Relaxed structures from a DFT study of O at the (11-21)[1-100] symmetric tilt grain boundary in hcp Ru

They can include metastable forms and reference structures, such as a clean host or a free molecule. Learned potentials proposed many of the starting structures, and made any amorphous part.

A slab (ORu159, net moment 3.6 μB), relaxed in r2SCAN with the first 28 atoms held:
160
Lattice="9.3673 0 0 -4.6836 8.9433 0 0 0 37.85" pbc="T T F"
Ru 1.324 0.808 16.659
Ru 6.008 0.808 16.659
Ru -1.018 5.279 16.659
Ru 3.666 5.279 16.659
Ru -0.171 2.824 17.26
Ru 4.512 2.824 17.26
Ru -2.513 7.295 17.26
Ru 2.17 7.295 17.26
Ru 3.639 0.375 17.881
Ru 8.323 0.375 17.881
Ru 1.298 4.847 17.881
Ru 5.981 4.847 17.881
Ru 2.342 2.521 18.608
Ru 7.025 2.521 18.608
Ru 0 6.993 18.608
Ru 4.683 6.993 18.608
Ru 1.017 0.392 19.326
Ru 5.701 0.392 19.326
Ru -1.324 4.863 19.326
Ru 3.359 4.863 19.326
Ru 0.151 2.844 19.934
Ru 4.834 2.844 19.934
Ru -2.191 7.316 19.934
Ru 2.492 7.316 19.934
Ru 3.34 0.829 20.549
Ru 8.024 0.829 20.549
Ru 0.998 5.301 20.549
Ru 5.682 5.301 20.549
Ru 1.373 4.047 6.497
Ru 6.057 4.047 6.497
Ru -0.969 8.519 6.497
Ru 3.715 8.519 6.497
Ru 2.156 1.637 7.053
Ru 6.84 1.637 7.053
Ru -0.186 6.109 7.053
Ru 4.498 6.109 7.053
Ru -0.954 3.683 7.612
Ru 3.73 3.683 7.612
Ru -3.296 8.154 7.612
Ru 1.388 8.154 7.612
Ru -0.179 1.22 8.223
Ru 4.505 1.22 8.223
Ru -2.521 5.691 8.223
Ru 2.163 5.691 8.223
Ru 1.352 3.259 8.921
Ru 6.036 3.259 8.921
Ru -0.989 7.731 8.921
Ru 3.694 7.731 8.921
Ru 2.14 0.817 9.546
Ru 6.824 0.817 9.546
Ru -0.202 5.289 9.546
Ru 4.482 5.289 9.546
Ru -0.976 2.84 10.2
Ru 3.708 2.84 10.2
Ru -3.318 7.312 10.2
Ru 1.366 7.312 10.2
Ru -0.197 0.406 10.84
Ru 4.486 0.406 10.84
Ru -2.539 4.878 10.84
Ru 2.144 4.878 10.84
Ru 1.364 2.434 11.5
Ru 6.047 2.434 11.5
Ru -0.978 6.905 11.5
Ru 3.705 6.905 11.5
Ru -0.194 4.467 12.13
Ru 4.49 4.467 12.13
Ru -2.536 8.939 12.13
Ru 2.148 8.939 12.13
Ru -0.981 2.031 12.766
Ru 3.703 2.031 12.766
Ru -3.322 6.503 12.766
Ru 1.361 6.503 12.766
Ru 2.146 4.063 13.412
Ru 6.83 4.063 13.412
Ru -0.196 8.534 13.412
Ru 4.488 8.534 13.412
Ru 1.364 1.619 14.065
Ru 6.048 1.619 14.065
Ru -0.978 6.091 14.065
Ru 3.706 6.091 14.065
Ru -0.199 3.65 14.715
Ru 4.484 3.65 14.716
Ru -2.541 8.122 14.716
Ru 2.143 8.122 14.716
Ru 3.701 1.198 15.354
Ru 8.385 1.198 15.355
Ru 1.359 5.67 15.354
Ru 6.043 5.669 15.355
Ru 2.178 3.226 15.995
Ru 6.861 3.226 15.995
Ru -0.164 7.698 15.995
Ru 4.519 7.698 15.995
Ru 2.49 3.248 21.212
Ru 7.174 3.247 21.212
Ru 0.148 7.719 21.212
Ru 4.831 7.719 21.212
Ru 5.645 1.221 21.85
Ru -1.38 5.692 21.849
Ru 3.303 5.693 21.848
Ru 0.962 1.222 21.852
Ru 0.177 3.672 22.489
Ru 4.86 3.671 22.485
Ru -2.164 8.144 22.487
Ru 2.521 8.144 22.488
Ru 3.298 1.639 23.141
Ru 7.982 1.64 23.144
Ru 0.957 6.113 23.14
Ru 5.639 6.112 23.14
Ru 2.517 4.08 23.788
Ru 7.201 4.081 23.786
Ru 0.174 8.553 23.791
Ru 4.86 8.557 23.797
Ru 0.957 2.052 24.443
Ru 5.642 2.052 24.434
Ru -1.382 6.522 24.432
Ru 3.301 6.527 24.436
Ru 2.519 0.021 25.081
Ru 7.2 0.022 25.075
Ru 0.177 4.49 25.076
Ru 4.852 4.49 25.072
Ru 3.299 2.45 25.716
Ru 7.985 2.454 25.712
Ru 0.958 6.932 25.713
Ru 5.647 6.932 25.71
Ru -2.167 4.896 26.346
Ru 2.513 4.894 26.346
Ru 0.176 0.429 26.374
Ru 4.856 0.426 26.354
Ru 0.947 2.861 27.03
Ru 5.637 2.871 27.004
Ru -1.385 7.33 27.006
Ru 3.305 7.346 26.996
Ru 0.18 5.299 27.649
Ru 4.859 5.297 27.641
Ru 2.526 0.831 27.652
Ru 7.225 0.836 27.655
Ru -1.381 3.277 28.287
Ru 3.299 3.265 28.297
Ru -3.748 7.752 28.299
Ru 0.969 7.753 28.301
Ru -2.181 5.703 28.93
Ru 2.515 5.723 28.91
Ru 4.866 1.252 28.95
Ru 0.142 1.271 29.056
Ru 5.625 3.7 29.601
Ru 0.959 3.75 29.606
Ru -1.337 8.13 29.578
Ru 3.279 8.137 29.634
Ru 2.531 1.702 30.227
Ru 7.133 1.679 30.168
Ru 0.199 6.124 30.246
Ru 4.864 6.121 30.213
Ru -1.406 4.126 30.73
Ru 3.293 4.109 30.776
Ru -3.618 8.41 30.767
Ru 0.927 8.563 30.807
O 0.722 1.364 31.067
Ru 4.851 2.064 31.358
Ru -2.085 6.542 31.367
Ru 2.504 6.488 31.353

A slab (ORu160, net moment 3.4 μB), relaxed in r2SCAN with the first 28 atoms held:
161
Lattice="9.3673 0 0 -4.6836 8.9433 0 0 0 37.85" pbc="T T F"
Ru 1.324 0.808 16.659
Ru 6.008 0.808 16.659
Ru -1.018 5.279 16.659
Ru 3.666 5.279 16.659
Ru -0.171 2.824 17.26
Ru 4.512 2.824 17.26
Ru -2.513 7.295 17.26
Ru 2.17 7.295 17.26
Ru 3.639 0.375 17.881
Ru 8.323 0.375 17.881
Ru 1.298 4.847 17.881
Ru 5.981 4.847 17.881
Ru 2.342 2.521 18.608
Ru 7.025 2.521 18.608
Ru 0 6.993 18.608
Ru 4.683 6.993 18.608
Ru 1.017 0.392 19.326
Ru 5.701 0.392 19.326
Ru -1.324 4.863 19.326
Ru 3.359 4.863 19.326
Ru 0.151 2.844 19.934
Ru 4.834 2.844 19.934
Ru -2.191 7.316 19.934
Ru 2.492 7.316 19.934
Ru 3.34 0.829 20.549
Ru 8.024 0.829 20.549
Ru 0.998 5.301 20.549
Ru 5.682 5.301 20.549
Ru 1.373 4.047 6.497
Ru 6.057 4.047 6.497
Ru -0.969 8.519 6.497
Ru 3.715 8.519 6.497
Ru 2.156 1.637 7.053
Ru 6.84 1.637 7.053
Ru -0.186 6.109 7.053
Ru 4.498 6.109 7.053
Ru -0.953 3.683 7.612
Ru 3.73 3.683 7.612
Ru -3.296 8.154 7.612
Ru 1.388 8.154 7.612
Ru -0.179 1.22 8.223
Ru 4.505 1.22 8.223
Ru -2.521 5.691 8.223
Ru 2.163 5.691 8.223
Ru 1.352 3.259 8.921
Ru 6.036 3.259 8.921
Ru -0.989 7.731 8.921
Ru 3.694 7.731 8.921
Ru 2.14 0.817 9.546
Ru 6.824 0.817 9.546
Ru -0.201 5.289 9.546
Ru 4.482 5.289 9.546
Ru -0.976 2.84 10.2
Ru 3.708 2.84 10.2
Ru -3.318 7.312 10.2
Ru 1.366 7.312 10.2
Ru -0.197 0.406 10.84
Ru 4.486 0.406 10.84
Ru -2.539 4.878 10.84
Ru 2.144 4.878 10.84
Ru 1.364 2.434 11.5
Ru 6.047 2.434 11.5
Ru -0.978 6.905 11.5
Ru 3.705 6.905 11.5
Ru -0.194 4.467 12.13
Ru 4.49 4.467 12.13
Ru -2.536 8.939 12.13
Ru 2.148 8.939 12.13
Ru -0.981 2.031 12.766
Ru 3.703 2.031 12.766
Ru -3.322 6.503 12.766
Ru 1.361 6.503 12.766
Ru 2.146 4.063 13.412
Ru 6.829 4.062 13.412
Ru -0.196 8.534 13.412
Ru 4.488 8.534 13.412
Ru 1.364 1.62 14.065
Ru 6.048 1.619 14.065
Ru -0.978 6.091 14.065
Ru 3.706 6.091 14.065
Ru -0.199 3.651 14.715
Ru 4.484 3.651 14.716
Ru -2.541 8.122 14.715
Ru 2.143 8.122 14.716
Ru 3.701 1.198 15.355
Ru 8.385 1.198 15.354
Ru 1.359 5.67 15.355
Ru 6.043 5.67 15.354
Ru 2.178 3.226 15.995
Ru 6.861 3.226 15.995
Ru -0.164 7.698 15.995
Ru 4.52 7.698 15.995
Ru 2.49 3.247 21.214
Ru 7.174 3.248 21.213
Ru 0.148 7.719 21.212
Ru 4.832 7.719 21.212
Ru 0.961 1.222 21.849
Ru -1.38 5.694 21.85
Ru 5.644 1.221 21.85
Ru 3.303 5.693 21.85
Ru 0.178 3.672 22.488
Ru 4.86 3.672 22.487
Ru -2.165 8.143 22.486
Ru 2.519 8.144 22.487
Ru 3.298 1.639 23.143
Ru 7.983 1.64 23.14
Ru 0.957 6.111 23.143
Ru 5.641 6.111 23.14
Ru 2.517 4.083 23.79
Ru 7.202 4.081 23.79
Ru 0.176 8.553 23.789
Ru 4.86 8.553 23.785
Ru 0.957 2.054 24.438
Ru 5.641 2.056 24.434
Ru -1.385 6.524 24.436
Ru 3.301 6.524 24.434
Ru 2.514 0.021 25.076
Ru 7.197 0.019 25.073
Ru 0.17 4.493 25.079
Ru 4.857 4.49 25.079
Ru 3.297 2.462 25.719
Ru 7.981 2.459 25.722
Ru 0.956 6.925 25.718
Ru 5.642 6.923 25.715
Ru 0.174 0.423 26.346
Ru 4.864 0.431 26.346
Ru -2.164 4.896 26.358
Ru 2.518 4.896 26.356
Ru 0.96 2.87 27
Ru 5.642 2.876 27.014
Ru -1.377 7.339 27.003
Ru 3.297 7.342 27.01
Ru 2.506 0.831 27.644
Ru 7.197 0.836 27.642
Ru 0.194 5.284 27.672
Ru 4.855 5.3 27.654
Ru -1.396 3.286 28.304
Ru 3.249 3.283 28.326
Ru -3.723 7.739 28.289
Ru 0.948 7.751 28.295
Ru 0.186 1.24 28.888
Ru 4.826 1.264 28.916
Ru -2.169 5.709 28.94
Ru 2.498 5.735 28.939
Ru 5.651 3.695 29.642
Ru -1.369 8.156 29.616
Ru 3.327 8.164 29.601
Ru 0.967 3.676 29.763
Ru 2.593 1.647 30.24
Ru 7.182 1.646 30.222
Ru 0.206 6.209 30.218
Ru 4.891 6.152 30.229
Ru -1.363 4.134 30.83
Ru 3.359 4.113 30.8
Ru -3.714 8.565 30.781
Ru 0.968 8.573 30.788
Ru 0 1.855 31.337
Ru 4.877 2.033 31.352
Ru -2.175 6.542 31.359
Ru 2.57 6.565 31.363
O 0.397 3.724 31.754

A slab (ORu160, net moment 3.1 μB), relaxed in r2SCAN with the first 28 atoms held:
161
Lattice="9.3673 0 0 -4.6836 8.9433 0 0 0 37.85" pbc="T T F"
Ru 1.324 0.808 16.659
Ru 6.008 0.808 16.659
Ru -1.018 5.279 16.659
Ru 3.666 5.279 16.659
Ru -0.171 2.824 17.26
Ru 4.512 2.824 17.26
Ru -2.513 7.295 17.26
Ru 2.17 7.295 17.26
Ru 3.639 0.375 17.881
Ru 8.323 0.375 17.881
Ru 1.298 4.847 17.881
Ru 5.981 4.847 17.881
Ru 2.342 2.521 18.608
Ru 7.025 2.521 18.608
Ru 0 6.993 18.608
Ru 4.683 6.993 18.608
Ru 1.017 0.392 19.326
Ru 5.701 0.392 19.326
Ru -1.324 4.863 19.326
Ru 3.359 4.863 19.326
Ru 0.151 2.844 19.934
Ru 4.834 2.844 19.934
Ru -2.191 7.316 19.934
Ru 2.492 7.316 19.934
Ru 3.34 0.829 20.549
Ru 8.024 0.829 20.549
Ru 0.998 5.301 20.549
Ru 5.682 5.301 20.549
O 1.911 0.083 5.774
Ru 1.369 4.08 6.508
Ru 6.059 4.071 6.492
Ru -0.985 8.484 6.505
Ru 3.632 8.5 6.491
Ru 2.215 1.632 7.031
Ru 4.476 6.064 7.046
Ru 6.826 1.665 7.052
Ru -0.182 6.121 7.064
Ru -3.331 8.148 7.512
Ru -0.954 3.688 7.625
Ru 3.716 3.672 7.633
Ru 1.421 8.152 7.602
Ru -0.21 1.231 8.211
Ru 4.529 1.207 8.235
Ru -2.524 5.709 8.227
Ru 2.163 5.698 8.242
Ru 1.354 3.248 8.916
Ru 6.034 3.269 8.928
Ru -0.982 7.731 8.936
Ru 3.73 7.727 8.921
Ru 2.131 0.817 9.536
Ru 6.834 0.815 9.534
Ru -0.205 5.299 9.553
Ru 4.485 5.294 9.556
Ru -0.979 2.846 10.197
Ru 3.704 2.833 10.197
Ru -3.321 7.315 10.205
Ru 1.355 7.314 10.2
Ru -0.192 0.405 10.839
Ru 4.482 0.408 10.839
Ru -2.537 4.878 10.843
Ru 2.143 4.879 10.84
Ru 1.365 2.436 11.495
Ru 6.047 2.435 11.498
Ru -0.977 6.908 11.504
Ru 3.706 6.907 11.498
Ru -0.194 4.467 12.131
Ru 4.487 4.467 12.129
Ru -2.535 8.94 12.126
Ru 2.147 8.94 12.126
Ru -0.981 2.03 12.764
Ru 3.704 2.031 12.768
Ru -3.324 6.503 12.768
Ru 1.362 6.505 12.768
Ru 2.145 4.061 13.411
Ru 6.83 4.063 13.412
Ru -0.196 8.535 13.413
Ru 4.487 8.536 13.411
Ru 1.363 1.62 14.064
Ru 6.048 1.62 14.065
Ru -0.978 6.09 14.067
Ru 3.706 6.091 14.066
Ru 4.485 3.65 14.717
Ru -0.2 3.65 14.715
Ru -2.541 8.122 14.716
Ru 2.143 8.122 14.715
Ru 3.701 1.198 15.354
Ru 8.385 1.198 15.353
Ru 1.36 5.669 15.354
Ru 6.043 5.67 15.354
Ru 2.178 3.227 15.995
Ru 6.861 3.227 15.995
Ru -0.164 7.698 15.995
Ru 4.519 7.698 15.995
Ru 2.49 3.248 21.213
Ru 7.174 3.248 21.212
Ru 0.148 7.72 21.212
Ru 4.832 7.72 21.212
Ru 3.304 5.693 21.85
Ru 0.962 1.222 21.85
Ru 5.645 1.222 21.85
Ru -1.38 5.693 21.85
Ru 0.177 3.672 22.487
Ru 4.861 3.672 22.487
Ru -2.165 8.143 22.487
Ru 2.519 8.144 22.487
Ru 3.298 1.64 23.142
Ru 7.982 1.64 23.142
Ru 0.957 6.112 23.141
Ru 5.64 6.112 23.142
Ru 2.517 4.081 23.789
Ru 7.201 4.081 23.789
Ru 0.176 8.552 23.789
Ru 4.859 8.552 23.789
Ru 0.957 2.053 24.435
Ru 5.641 2.053 24.435
Ru -1.385 6.525 24.435
Ru 3.299 6.524 24.435
Ru 2.515 0.02 25.076
Ru 7.198 0.02 25.077
Ru 0.173 4.492 25.076
Ru 4.857 4.492 25.076
Ru 3.3 2.456 25.717
Ru 7.984 2.456 25.717
Ru 0.958 6.927 25.717
Ru 5.642 6.927 25.716
Ru 0.176 0.423 26.352
Ru 4.86 0.423 26.352
Ru -2.165 4.894 26.352
Ru 2.518 4.894 26.352
Ru 0.955 2.869 27.01
Ru 5.639 2.869 27.009
Ru -1.387 7.341 27.009
Ru 3.297 7.341 27.009
Ru 7.203 0.831 27.65
Ru 0.178 5.303 27.65
Ru 2.52 0.831 27.65
Ru 4.862 5.303 27.65
Ru -1.389 3.279 28.305
Ru 3.295 3.279 28.305
Ru -3.731 7.751 28.305
Ru 0.953 7.751 28.305
Ru 0.164 1.25 28.927
Ru 4.847 1.25 28.927
Ru -2.178 5.721 28.927
Ru 2.505 5.721 28.927
Ru 0.974 3.682 29.625
Ru 5.658 3.682 29.625
Ru -1.368 8.153 29.625
Ru 3.316 8.153 29.625
Ru 2.541 1.672 30.237
Ru 7.225 1.672 30.237
Ru 0.2 6.144 30.237
Ru 4.883 6.144 30.237
Ru -1.375 4.098 30.796
Ru 3.309 4.099 30.796
Ru -3.717 8.57 30.796
Ru 0.967 8.57 30.796
Ru 0.185 2.038 31.352
Ru 4.869 2.038 31.352
Ru -2.157 6.509 31.352
Ru 2.527 6.51 31.352

A slab (ORu160, net moment 3.5 μB), relaxed in r2SCAN with the first 28 atoms held:
161
Lattice="9.3673 0 0 -4.6836 8.9433 0 0 0 37.85" pbc="T T F"
Ru 1.324 0.808 16.659
Ru 6.008 0.808 16.659
Ru -1.018 5.279 16.659
Ru 3.666 5.279 16.659
Ru -0.171 2.824 17.26
Ru 4.512 2.824 17.26
Ru -2.513 7.295 17.26
Ru 2.17 7.295 17.26
Ru 3.639 0.375 17.881
Ru 8.323 0.375 17.881
Ru 1.298 4.847 17.881
Ru 5.981 4.847 17.881
Ru 2.342 2.521 18.608
Ru 7.025 2.521 18.608
Ru 0 6.993 18.608
Ru 4.683 6.993 18.608
Ru 1.017 0.392 19.326
Ru 5.701 0.392 19.326
Ru -1.324 4.863 19.326
Ru 3.359 4.863 19.326
Ru 0.151 2.844 19.934
Ru 4.834 2.844 19.934
Ru -2.191 7.316 19.934
Ru 2.492 7.316 19.934
Ru 3.34 0.829 20.549
Ru 8.024 0.829 20.549
Ru 0.998 5.301 20.549
Ru 5.682 5.301 20.549
O 7.561 0.815 5.383
Ru 1.368 4.043 6.486
Ru 6.048 4.089 6.483
Ru -0.993 8.496 6.489
Ru 3.758 8.527 6.465
Ru 6.806 1.613 6.968
Ru 2.153 1.634 7.06
Ru -0.204 6.08 7.068
Ru 4.495 6.123 7.055
Ru -0.978 3.655 7.62
Ru 3.732 3.677 7.615
Ru -3.31 8.143 7.612
Ru 1.359 8.105 7.654
Ru 4.514 1.214 8.208
Ru -2.526 5.694 8.243
Ru 2.164 5.676 8.226
Ru -0.157 1.223 8.27
Ru 1.353 3.26 8.925
Ru 6.029 3.259 8.903
Ru -0.986 7.732 8.923
Ru 3.679 7.729 8.923
Ru 2.139 0.816 9.539
Ru 6.832 0.826 9.529
Ru 4.481 5.295 9.543
Ru -0.202 5.283 9.554
Ru -0.978 2.838 10.202
Ru 3.709 2.838 10.19
Ru -3.324 7.315 10.202
Ru 1.364 7.314 10.189
Ru -0.2 0.406 10.841
Ru 4.49 0.409 10.841
Ru -2.538 4.881 10.841
Ru 2.144 4.877 10.845
Ru 1.363 2.437 11.501
Ru 6.047 2.435 11.491
Ru -0.978 6.906 11.501
Ru 3.704 6.905 11.504
Ru -0.195 4.467 12.132
Ru 4.491 4.468 12.128
Ru -2.535 8.938 12.13
Ru 2.149 8.938 12.13
Ru -0.981 2.03 12.768
Ru 3.704 2.03 12.764
Ru -3.323 6.503 12.768
Ru 1.359 6.505 12.77
Ru 2.146 4.064 13.411
Ru 6.829 4.062 13.412
Ru -0.196 8.536 13.411
Ru 4.489 8.535 13.413
Ru 1.365 1.621 14.065
Ru 6.048 1.62 14.063
Ru -0.978 6.091 14.066
Ru 3.705 6.092 14.061
Ru -0.199 3.651 14.717
Ru 4.483 3.651 14.713
Ru -2.541 8.123 14.716
Ru 2.142 8.124 14.713
Ru 3.701 1.198 15.354
Ru 8.385 1.198 15.354
Ru 1.359 5.67 15.356
Ru 6.042 5.67 15.354
Ru 2.178 3.227 15.996
Ru 6.861 3.226 15.995
Ru -0.165 7.698 15.996
Ru 4.519 7.698 15.996
Ru 2.49 3.248 21.213
Ru 7.174 3.248 21.213
Ru 0.148 7.72 21.213
Ru 4.832 7.719 21.213
Ru 0.962 1.221 21.85
Ru -1.38 5.693 21.85
Ru 5.645 1.221 21.85
Ru 3.304 5.693 21.85
Ru 0.177 3.672 22.487
Ru 4.861 3.672 22.487
Ru -2.165 8.143 22.487
Ru 2.519 8.143 22.487
Ru 3.298 1.64 23.141
Ru 7.982 1.64 23.141
Ru 0.957 6.111 23.141
Ru 5.64 6.112 23.141
Ru 2.517 4.081 23.789
Ru 7.201 4.081 23.789
Ru 0.176 8.552 23.789
Ru 4.859 8.552 23.789
Ru 0.957 2.053 24.435
Ru 5.641 2.053 24.435
Ru -1.385 6.524 24.435
Ru 3.299 6.525 24.435
Ru 2.515 0.02 25.076
Ru 7.198 0.02 25.077
Ru 0.173 4.492 25.076
Ru 4.857 4.492 25.076
Ru 3.3 2.456 25.716
Ru 7.984 2.456 25.716
Ru 0.958 6.927 25.717
Ru 5.642 6.927 25.717
Ru 0.176 0.423 26.352
Ru 4.86 0.423 26.352
Ru -2.165 4.894 26.352
Ru 2.518 4.894 26.352
Ru 0.955 2.869 27.009
Ru 5.639 2.869 27.009
Ru -1.387 7.341 27.009
Ru 3.297 7.341 27.009
Ru 2.52 0.831 27.65
Ru 7.203 0.831 27.65
Ru 0.178 5.303 27.65
Ru 4.861 5.303 27.65
Ru -1.389 3.279 28.305
Ru 3.295 3.28 28.305
Ru -3.731 7.751 28.305
Ru 0.953 7.751 28.305
Ru 0.164 1.25 28.927
Ru 4.847 1.25 28.927
Ru -2.178 5.721 28.927
Ru 2.505 5.721 28.927
Ru 0.974 3.682 29.625
Ru 5.658 3.682 29.625
Ru -1.368 8.153 29.625
Ru 3.316 8.153 29.625
Ru 2.542 1.672 30.237
Ru 7.225 1.672 30.237
Ru 0.2 6.144 30.237
Ru 4.883 6.144 30.237
Ru -1.375 4.098 30.796
Ru 3.309 4.099 30.796
Ru -3.717 8.57 30.796
Ru 0.967 8.57 30.796
Ru 0.185 2.038 31.352
Ru 4.869 2.038 31.352
Ru -2.157 6.51 31.352
Ru 2.527 6.51 31.352

A slab (ORu160, net moment 0.5 μB), relaxed in r2SCAN with the first 28 atoms held:
161
Lattice="9.3673 0 0 -4.6836 8.9433 0 0 0 37.85" pbc="T T F"
Ru 1.324 0.808 16.659
Ru 6.008 0.808 16.659
Ru -1.018 5.279 16.659
Ru 3.666 5.279 16.659
Ru -0.171 2.824 17.26
Ru 4.512 2.824 17.26
Ru -2.513 7.295 17.26
Ru 2.17 7.295 17.26
Ru 3.639 0.375 17.881
Ru 8.323 0.375 17.881
Ru 1.298 4.847 17.881
Ru 5.981 4.847 17.881
Ru 2.342 2.521 18.608
Ru 7.025 2.521 18.608
Ru 0 6.993 18.608
Ru 4.683 6.993 18.608
Ru 1.017 0.392 19.326
Ru 5.701 0.392 19.326
Ru -1.324 4.863 19.326
Ru 3.359 4.863 19.326
Ru 0.151 2.844 19.934
Ru 4.834 2.844 19.934
Ru -2.191 7.316 19.934
Ru 2.492 7.316 19.934
Ru 3.34 0.829 20.549
Ru 8.024 0.829 20.549
Ru 0.998 5.301 20.549
Ru 5.682 5.301 20.549
Ru 1.372 4.048 6.491
Ru 6.055 4.048 6.491
Ru -0.97 8.519 6.491
Ru 3.714 8.52 6.491
Ru 2.157 1.631 7.057
Ru 6.84 1.631 7.057
Ru -0.185 6.103 7.057
Ru 4.498 6.103 7.057
Ru -0.954 3.68 7.614
Ru 3.73 3.68 7.614
Ru -3.295 8.152 7.614
Ru 1.388 8.152 7.614
Ru -0.177 1.22 8.222
Ru 4.506 1.22 8.222
Ru -2.519 5.691 8.222
Ru 2.165 5.691 8.222
Ru 1.351 3.26 8.921
Ru 6.035 3.26 8.921
Ru -0.991 7.732 8.921
Ru 3.693 7.731 8.921
Ru 2.14 0.818 9.546
Ru 6.823 0.818 9.546
Ru -0.202 5.289 9.546
Ru 4.481 5.289 9.546
Ru -0.976 2.84 10.2
Ru 3.707 2.84 10.2
Ru -3.318 7.311 10.2
Ru 1.366 7.311 10.2
Ru -0.197 0.406 10.841
Ru 4.487 0.406 10.841
Ru -2.538 4.878 10.841
Ru 2.145 4.878 10.841
Ru 1.364 2.434 11.499
Ru 6.047 2.434 11.499
Ru -0.978 6.906 11.499
Ru 3.706 6.906 11.499
Ru -0.194 4.467 12.13
Ru 4.49 4.467 12.13
Ru -2.536 8.939 12.13
Ru 2.148 8.939 12.13
Ru -0.981 2.031 12.766
Ru 3.703 2.031 12.766
Ru -3.322 6.503 12.766
Ru 1.361 6.503 12.766
Ru 2.146 4.063 13.412
Ru 6.83 4.063 13.412
Ru -0.196 8.534 13.412
Ru 4.488 8.534 13.412
Ru 1.364 1.619 14.065
Ru 6.048 1.62 14.065
Ru -0.978 6.091 14.065
Ru 3.706 6.091 14.065
Ru -0.199 3.65 14.716
Ru 4.485 3.65 14.716
Ru -2.541 8.122 14.716
Ru 2.143 8.122 14.716
Ru 3.701 1.198 15.354
Ru 8.385 1.198 15.354
Ru 1.359 5.67 15.354
Ru 6.043 5.67 15.354
Ru 2.177 3.226 15.995
Ru 6.861 3.226 15.996
Ru -0.164 7.698 15.995
Ru 4.519 7.698 15.995
Ru 2.49 3.248 21.213
Ru 7.174 3.248 21.213
Ru 0.149 7.719 21.213
Ru 4.831 7.719 21.212
Ru 0.962 1.221 21.85
Ru 5.646 1.221 21.85
Ru -1.38 5.693 21.85
Ru 3.303 5.693 21.85
Ru 0.178 3.672 22.487
Ru 4.861 3.672 22.488
Ru -2.164 8.144 22.486
Ru 2.519 8.144 22.487
Ru 3.298 1.641 23.142
Ru 7.982 1.64 23.142
Ru 0.956 6.112 23.145
Ru 5.64 6.112 23.142
Ru 2.517 4.081 23.789
Ru 7.202 4.082 23.79
Ru 0.175 8.554 23.789
Ru 4.858 8.553 23.789
Ru 0.957 2.053 24.435
Ru 5.642 2.054 24.436
Ru -1.384 6.525 24.435
Ru 3.3 6.523 24.437
Ru 2.514 0.019 25.075
Ru 7.199 0.021 25.074
Ru 0.172 4.49 25.077
Ru 4.856 4.492 25.077
Ru 3.299 2.455 25.716
Ru 7.983 2.453 25.718
Ru 0.958 6.927 25.713
Ru 5.641 6.929 25.714
Ru 4.856 0.425 26.347
Ru 0.18 0.421 26.355
Ru -2.165 4.894 26.351
Ru 2.52 4.894 26.354
Ru 0.958 2.867 27.012
Ru 5.638 2.873 27.012
Ru -1.386 7.342 27.009
Ru 3.299 7.341 27.012
Ru 0.176 5.302 27.649
Ru 2.524 0.829 27.653
Ru 7.196 0.825 27.652
Ru 4.865 5.302 27.654
Ru -1.393 3.28 28.304
Ru 3.3 3.276 28.301
Ru 0.959 7.746 28.28
Ru -3.737 7.755 28.314
Ru 0.146 1.247 28.934
Ru 4.862 1.236 28.93
Ru -2.176 5.734 28.924
Ru 2.502 5.723 28.927
Ru 0.978 3.691 29.622
Ru 5.653 3.687 29.637
Ru -1.367 8.148 29.622
Ru 3.279 8.15 29.642
Ru 2.531 1.662 30.222
Ru 7.233 1.706 30.201
Ru 4.876 6.143 30.235
Ru 0.218 6.162 30.228
Ru -1.358 4.099 30.783
Ru 3.308 4.072 30.792
Ru -3.725 8.565 30.8
Ru 0.942 8.52 30.913
Ru 4.799 1.991 31.362
Ru 0.201 2.051 31.358
Ru -2.166 6.506 31.353
Ru 2.546 6.482 31.372
O 5.474 0.65 32.496
